Relaxed crystal structures

Hf3SnC (Cmcm), relaxed in r2SCAN:
{"group": "Cmcm", "cell": {"a": 3.399, "b": 11.863, "c": 9.018}, "sites": [["Hf", "4c", 0, 0.0383, 0.25], ["Hf", "8f", 0, 0.3776, 0.0426], ["Sn", "4c", 0, 0.7456, 0.25], ["C", "4a", 0, 0, 0]]}

La4CoSn (C2/m), relaxed in r2SCAN:
{"group": "C2/m", "cell": {"a": 17.314, "b": 7.108, "c": 6.18, "beta": 108.78}, "sites": [["La", "4g", 0, 0.2437, 0], ["La", "4i", 0.2993, 0, 0.7986], ["La", "8j", 0.1174, 0.2455, 0.6058], ["Co", "4i", 0.4654, 0, 0.6501], ["Sn", "4i", 0.1928, 0, 0.1987]]}

La4CoSn (C2/m), relaxed in PBEsol:
{"group": "C2/m", "cell": {"a": 17.016, "b": 7.03, "c": 5.98, "beta": 109.12}, "sites": [["La", "4g", 0, 0.2396, 0], ["La", "4i", 0.3011, 0, 0.7968], ["La", "8j", 0.1203, 0.2417, 0.6147], ["Co", "4i", 0.466, 0, 0.6516], ["Sn", "4i", 0.1921, 0, 0.1961]]}

Sm2Dy3Ge4 (P21/c), relaxed in r2SCAN:
{"group": "P2_1/c", "cell": {"a": 7.988, "b": 7.807, "c": 7.658, "beta": 112.45}, "sites": [["Sm", "4e", 0.2999, 0.18, 0.4381], ["Dy", "2a", 0, 0, 0], ["Dy", "4e", 0.2636, 0.6612, 0.2735], ["Ge", "4e", 0.0057, 0.1307, 0.6289], ["Ge", "4e", 0.4108, 0.5365, 0.6764]]}

La4CoSn (F-43m), relaxed in r2SCAN:
{"group": "F-43m", "cell": {"a": 14.162}, "sites": [["La", "24g", 0.5566, 0.25, 0.25], ["La", "24f", 0.1925, 0, 0], ["La", "16e", 0.3472, 0.3472, 0.3472], ["Co", "16e", 0.1377, 0.1377, 0.1377], ["Sn", "16e", 0.5854, 0.5854, 0.5854]]}
